Relaxed surfaces of Al7Cd3B12 (P-6m2)

Miller indices refer to the conventional cell with roughly a = 3.0 Å, c = 30.4 Å. A slab's termination, or an adsorbate's site, needn't be the most stable one. Unless it was free, the lattice is the bulk crystal's, which may come from another functional.

A (0001) slab (7 Al, 12 B and 3 Cd atoms), relaxed in r2SCAN with the first 18 atoms held:
22
Lattice="2.9926 0 0 -1.4963 2.5916 0 0 0 41.9502" pbc="T T F"
Al 0 0 12.531
B 1.496 0.864 14.209
B 0 1.728 14.26
Al 0 0 15.842
B 1.496 0.864 17.504
B 0 1.728 17.505
Al 0 0 19.122
B 1.496 0.864 20.764
B 0 1.728 20.76
Al 0 0 22.389
B 1.496 0.864 24.014
B 0 1.728 24.019
Al 0 0 25.657
B 1.496 0.864 27.274
B 0 1.728 27.274
Al 0 0 28.937
B 0 1.728 30.519
B 1.496 0.864 30.57
Cd 1.496 0.864 7.3
Cd 0 1.728 10.078
Al 0 0 32.251
Cd 0 1.728 34.745

A (10-15) slab (35 Al, 60 B and 15 Cd atoms), relaxed in r2SCAN with the first 37 atoms held:
110
Lattice="2.9926 0 0 1.4963 33.0454 0 0 0 26.1577" pbc="T T F"
B 2.993 3.138 11.021
Cd 1.496 14.321 11.092
Cd 2.993 17.261 11.406
B 2.993 21.794 11.46
Cd 1.496 11.041 11.572
Al 1.496 19.911 11.597
B 1.496 28.841 11.647
B 1.496 2.8 11.815
Al 2.993 26.991 11.798
Al 2.993 0.973 11.976
B 1.496 25.165 11.958
B 2.993 32.173 12.128
Al 1.496 8.053 12.177
B 2.993 6.124 12.293
B 2.993 24.825 12.753
Al 1.496 22.957 12.895
B 1.496 31.83 12.921
B 1.496 5.831 13.108
B 2.993 21.163 13.07
Al 2.993 29.997 13.079
B 1.496 28.159 13.235
Al 2.993 3.99 13.262
B 1.496 2.122 13.405
Cd 2.993 13.304 13.476
Cd 1.496 16.245 13.791
B 1.496 20.778 13.844
Cd 2.993 10.025 13.956
Al 2.993 18.895 13.981
B 2.993 27.824 14.031
B 2.993 1.784 14.2
Al 1.496 25.975 14.182
B 2.993 24.148 14.342
Al 2.993 33.002 14.36
B 1.496 31.156 14.512
Al 2.993 7.037 14.561
B 1.496 5.107 14.677
B 1.496 23.809 15.137
Al 2.993 2.818 7.297
Al 1.496 9.795 7.374
B 1.496 1.178 7.501
B 1.496 26.687 7.458
B 2.993 8.219 7.692
Al 1.496 24.543 7.664
B 2.993 26.786 7.948
Al 2.993 31.964 8.147
B 2.993 0.829 8.201
Al 2.993 6.004 8.422
B 1.496 7.83 8.365
B 2.993 23.19 8.361
B 1.496 4.278 8.608
B 1.496 30.395 8.58
Cd 2.993 15.792 8.694
Cd 2.993 11.943 8.91
Cd 1.496 18.541 8.872
B 1.496 22.818 9.076
Al 2.993 21.039 9.203
Al 1.496 28.147 9.189
B 2.993 29.913 9.243
B 2.993 3.862 9.401
Al 1.496 1.972 9.637
B 2.993 26.208 9.62
B 2.993 0.166 9.794
Al 2.993 9.025 9.877
B 1.496 7.173 9.966
Al 2.993 24.06 10.448
B 1.496 25.886 10.383
B 2.993 32.867 10.565
B 2.993 6.812 10.732
B 1.496 22.165 10.684
Al 1.496 31.028 10.707
Al 1.496 4.996 10.85
B 2.993 29.173 10.859
Al 2.993 21.958 15.324
B 2.993 30.823 15.294
B 1.496 20.196 15.447
Al 1.496 28.966 15.448
B 2.993 4.83 15.486
B 2.993 27.119 15.588
Al 1.496 2.879 15.713
B 2.993 1.058 15.773
Cd 1.496 12.96 16.133
Cd 1.496 8.83 16.235
B 2.993 19.8 16.193
Al 1.496 18.013 16.325
B 1.496 26.789 16.362
B 1.496 0.708 16.533
Cd 2.993 15.545 16.533
Al 2.993 24.982 16.545
B 1.496 23.124 16.766
B 2.993 30.088 16.907
Al 1.496 5.893 17.048
Al 1.496 31.866 16.955
B 2.993 4.11 17.083
B 2.993 22.725 17.575
B 1.496 29.609 17.573
B 1.496 3.727 17.788
Cd 2.993 10.948 17.763
B 2.993 19.188 17.817
Al 1.496 21.013 17.753
B 1.496 26.139 17.958
Al 2.993 28.05 18.028
B 1.496 0.17 18.21
Al 2.993 2.418 18.548
B 1.496 18.836 18.508
B 2.993 0.279 18.706
B 2.993 25.82 18.678
Cd 2.993 7.821 18.798
Al 2.993 17.307 18.945
Al 1.496 24.183 18.897
Cd 1.496 14.581 19.151

A (10-14) slab (35 Al, 60 B and 15 Cd atoms), relaxed in r2SCAN with the first 54 atoms held:
110
Lattice="2.9926 0 0 0 32.1177 0 0 0 28.715" pbc="T T F"
B 1.496 21.308 11.43
Cd 0 13.828 11.618
Cd 1.496 16.784 11.713
Al 0 19.441 11.706
B 0 24.707 11.677
B 1.496 6.348 11.805
Al 0 4.524 12.096
B 0 31.425 12.142
Cd 0 10.593 12.34
B 1.496 2.671 12.377
Al 1.496 29.608 12.436
B 1.496 24.427 12.494
B 0 27.787 12.727
Al 0 22.575 12.775
B 1.496 20.798 13.082
B 0 2.393 13.195
Al 0 7.658 13.165
B 1.496 5.743 13.424
Al 1.496 0.583 13.49
B 1.496 27.513 13.546
Al 0 25.679 13.834
B 0 30.871 13.779
B 0 20.471 13.883
Cd 1.496 12.992 14.071
B 1.496 23.87 14.13
Cd 0 15.948 14.166
Al 1.496 18.604 14.159
B 0 5.512 14.258
Al 1.496 3.687 14.549
B 1.496 30.588 14.595
B 0 1.834 14.83
Cd 1.496 9.757 14.793
B 0 23.591 14.947
Al 0 28.772 14.889
Al 1.496 21.738 15.228
B 1.496 26.951 15.18
B 0 19.962 15.535
B 1.496 1.556 15.648
Al 1.496 6.822 15.618
B 0 4.906 15.877
Al 0 31.864 15.943
B 0 26.676 15.999
B 1.496 30.035 16.232
B 1.496 19.635 16.336
Al 1.496 24.843 16.287
Cd 0 12.155 16.524
Cd 1.496 15.111 16.619
Al 0 17.768 16.612
B 0 23.034 16.583
B 1.496 4.675 16.711
Al 0 2.851 17.002
B 0 29.752 17.048
Cd 0 8.92 17.246
B 1.496 0.998 17.283
Al 0 5.876 7.231
B 1.496 4.266 7.576
Al 1.496 2.058 8.346
B 0 3.983 8.316
B 1.496 7.379 8.435
Al 0 9.131 8.403
B 0 0.547 8.955
Al 0 27.197 9.03
B 0 7.1 9.292
B 1.496 25.575 9.337
Al 1.496 5.27 9.649
B 1.496 0.205 9.697
Cd 1.496 11.391 9.731
Al 0 30.48 9.908
B 0 3.505 9.975
B 0 25.264 10.047
Al 1.496 23.29 10.177
B 1.496 28.766 10.235
B 0 21.739 10.72
B 1.496 3.234 10.773
Al 1.496 8.432 10.764
Al 0 1.44 11.017
B 0 6.576 10.956
B 0 28.402 11.057
B 1.496 31.734 11.341
Al 1.496 26.51 11.419
B 1.496 22.791 17.384
Al 1.496 27.922 17.474
B 0 26.101 17.625
Al 0 20.996 17.747
B 0 0.594 17.993
Al 0 6.167 17.966
B 1.496 19.192 17.984
B 1.496 4.185 18.423
B 1.496 25.842 18.418
Al 1.496 31.207 18.564
B 0 29.285 18.699
B 0 19.025 18.818
B 0 4.137 18.872
Cd 1.496 12.695 18.949
B 1.496 22.337 19.078
Al 0 24.143 19.064
Al 1.496 17.437 19.334
Cd 0 15.136 19.43
B 1.496 29.106 19.472
Cd 1.496 9.797 19.757
B 0 21.997 19.814
B 1.496 25.601 20.165
B 0 18.722 20.539
Al 0 27.938 20.46
Al 1.496 20.64 20.596
B 0 25.805 20.649
B 1.496 18.541 21.333
Cd 0 11.949 21.538
Al 0 17.156 22.096
Cd 1.496 14.545 22.226

A (10-15) slab (35 Al, 60 B and 15 Cd atoms), relaxed in r2SCAN with the first 65 atoms held:
110
Lattice="2.9926 0 0 1.4963 33.0454 0 0 0 29.4033" pbc="T T F"
B 2.993 24.825 11.449
Al 1.496 22.957 11.592
B 1.496 31.83 11.617
B 1.496 5.831 11.804
B 2.993 21.163 11.766
Al 2.993 29.997 11.775
B 1.496 28.159 11.931
Al 2.993 3.99 11.958
B 1.496 2.122 12.101
Cd 2.993 13.304 12.172
Cd 1.496 16.245 12.487
B 1.496 20.778 12.54
Cd 2.993 10.025 12.652
Al 2.993 18.895 12.677
B 2.993 27.824 12.727
B 2.993 1.784 12.896
Al 1.496 25.975 12.878
B 2.993 24.148 13.038
Al 2.993 33.002 13.056
B 1.496 31.156 13.208
Al 2.993 7.037 13.257
B 1.496 5.107 13.373
B 1.496 23.809 13.833
Al 2.993 21.941 13.976
B 2.993 30.814 14.001
B 1.496 20.147 14.15
B 2.993 4.815 14.188
Al 1.496 28.98 14.159
Al 1.496 2.974 14.342
B 2.993 27.143 14.315
B 2.993 1.105 14.485
Cd 1.496 12.288 14.556
Cd 2.993 15.229 14.871
B 2.993 19.761 14.925
Cd 1.496 9.009 15.036
Al 1.496 17.879 15.061
B 1.496 26.808 15.111
B 1.496 0.767 15.28
Al 2.993 24.959 15.262
B 1.496 23.132 15.422
Al 1.496 31.986 15.44
Al 1.496 6.02 15.641
B 2.993 30.14 15.592
B 2.993 4.091 15.758
B 2.993 22.793 16.217
Al 1.496 20.925 16.36
B 1.496 29.798 16.385
B 2.993 19.13 16.534
Al 2.993 27.964 16.543
B 1.496 3.799 16.572
Al 2.993 1.958 16.726
B 1.496 26.127 16.699
B 1.496 0.089 16.869
Cd 2.993 11.272 16.94
Cd 1.496 14.213 17.255
B 1.496 18.745 17.309
Cd 2.993 7.992 17.421
Al 2.993 16.862 17.445
B 2.993 25.792 17.495
Al 1.496 23.942 17.646
B 1.496 32.796 17.664
B 2.993 22.116 17.806
Al 2.993 30.969 17.824
Al 2.993 5.004 18.025
B 1.496 29.124 17.977
Al 2.993 5.681 7.202
B 1.496 4.053 7.439
Al 1.496 1.771 8.023
B 2.993 3.721 8.151
B 2.993 0.228 8.528
B 1.496 7.106 8.523
Al 2.993 8.844 8.612
Al 1.496 30.927 9.229
B 2.993 32.876 9.237
B 2.993 6.755 9.349
Al 1.496 4.903 9.575
B 2.993 29.316 9.661
B 2.993 3.127 9.773
Cd 1.496 11.004 10.101
B 1.496 28.886 10.343
Al 2.993 26.916 10.366
B 1.496 2.792 10.538
Al 2.993 0.969 10.649
B 1.496 25.293 10.781
B 2.993 32.191 10.838
Al 1.496 7.977 10.928
B 2.993 6.115 10.971
B 1.496 3.109 18.231
B 1.496 21.777 18.572
B 2.993 28.656 18.646
B 2.993 2.912 18.684
B 1.496 18.13 18.9
Al 2.993 19.96 18.852
B 2.993 25.095 19.067
Al 1.496 27.043 19.065
Cd 1.496 11.458 19.636
B 2.993 17.882 19.69
B 1.496 24.702 19.77
Cd 1.496 6.619 19.871
Cd 2.993 13.992 20.029
B 1.496 21.208 20.202
Al 2.993 23.177 20.269
Cd 2.993 9.085 20.388
Al 1.496 16.381 20.358
B 2.993 21.006 20.967
B 2.993 17.739 21.448
Al 1.496 19.747 21.867
B 1.496 17.642 22.258
Cd 1.496 13.768 22.805
Al 2.993 16.315 23.118

A (10-13) slab (35 Al, 60 B and 15 Cd atoms), relaxed in r2SCAN with the first 48 atoms held:
110
Lattice="2.9926 0 0 1.4963 31.3772 0 0 0 28.6228" pbc="T T F"
B 1.496 24.932 11.434
Al 2.993 1.881 11.781
Al 2.993 23.108 11.86
B 1.496 0.08 12.212
B 1.496 6.855 12.161
B 1.496 28.09 12.242
B 1.496 21.36 12.304
Cd 2.993 11.129 12.362
Al 2.993 5.059 12.593
Al 2.993 26.285 12.672
B 1.496 3.233 13.018
B 1.496 31.239 13.048
B 2.993 21.097 13.129
B 1.496 24.505 13.109
Al 2.993 8.267 13.414
Al 1.496 19.257 13.55
Al 2.993 29.451 13.482
B 1.496 6.378 13.822
Cd 2.993 16.609 13.764
B 2.993 3.02 13.855
Cd 1.496 13.655 13.9
B 2.993 24.29 13.945
B 1.496 27.658 13.915
Al 1.496 1.239 14.291
Al 1.496 22.465 14.37
B 2.993 6.213 14.672
B 1.496 30.815 14.722
B 2.993 20.718 14.815
B 2.993 27.448 14.753
Cd 1.496 10.487 14.873
Al 1.496 4.416 15.104
Al 1.496 25.643 15.183
B 2.993 2.591 15.529
B 1.496 20.455 15.64
B 2.993 23.863 15.619
B 2.993 30.597 15.558
Al 1.496 7.625 15.925
Al 1.496 28.808 15.993
Al 2.993 18.615 16.061
B 2.993 5.736 16.333
Cd 1.496 15.967 16.275
B 1.496 2.378 16.366
Cd 2.993 13.013 16.411
B 2.993 27.016 16.426
B 1.496 23.648 16.456
Al 2.993 0.597 16.802
Al 2.993 21.823 16.881
B 1.496 5.571 17.183
B 1.496 1.178 7.514
Al 2.993 27.361 7.729
Al 2.993 6.518 7.805
B 2.993 1.218 7.995
B 1.496 4.914 8.164
B 1.496 25.787 8.209
Al 2.993 30.593 8.456
Al 2.993 9.851 8.844
B 1.496 29.006 8.843
B 2.993 4.503 8.853
B 1.496 8.098 8.874
Al 1.496 2.789 9.035
B 2.993 25.555 8.95
Al 1.496 23.647 9.188
B 2.993 0.772 9.728
B 2.993 7.73 9.693
B 2.993 28.72 9.706
Cd 1.496 12.308 9.804
B 2.993 22.163 9.844
Al 1.496 5.768 10.19
Al 1.496 26.903 10.2
B 1.496 0.515 10.519
B 2.993 3.913 10.524
B 1.496 21.826 10.593
B 2.993 25.14 10.633
Al 2.993 20.077 10.941
Al 1.496 30.088 10.927
Cd 2.993 14.771 11.032
Al 1.496 8.946 11.096
Cd 1.496 17.536 11.053
B 1.496 3.678 11.347
B 2.993 7.077 11.307
B 2.993 28.297 11.393
B 1.496 26.776 17.228
B 2.993 30.157 17.229
B 1.496 20.009 17.299
Cd 2.993 10.102 17.444
Al 2.993 3.645 17.773
Al 2.993 24.856 17.883
B 1.496 1.915 18.062
B 2.993 19.775 18.114
B 1.496 23.158 18.133
B 1.496 29.872 18.081
Al 2.993 7.191 18.397
Al 2.993 28.349 18.538
Al 1.496 18.026 18.669
B 2.993 1.603 18.791
Cd 1.496 13.747 18.805
B 1.496 5.198 18.926
B 2.993 22.82 18.873
B 1.496 26.376 18.971
Al 1.496 0.055 19.257
B 2.993 5.173 19.37
Al 1.496 21.406 19.549
B 2.993 26.415 19.465
B 2.993 19.555 19.826
Cd 1.496 9.044 19.978
Cd 2.993 15.849 20.327
Cd 2.993 11.543 20.482
B 1.496 19.471 20.592
Al 2.993 18.232 21.554
Cd 1.496 13.746 22.033
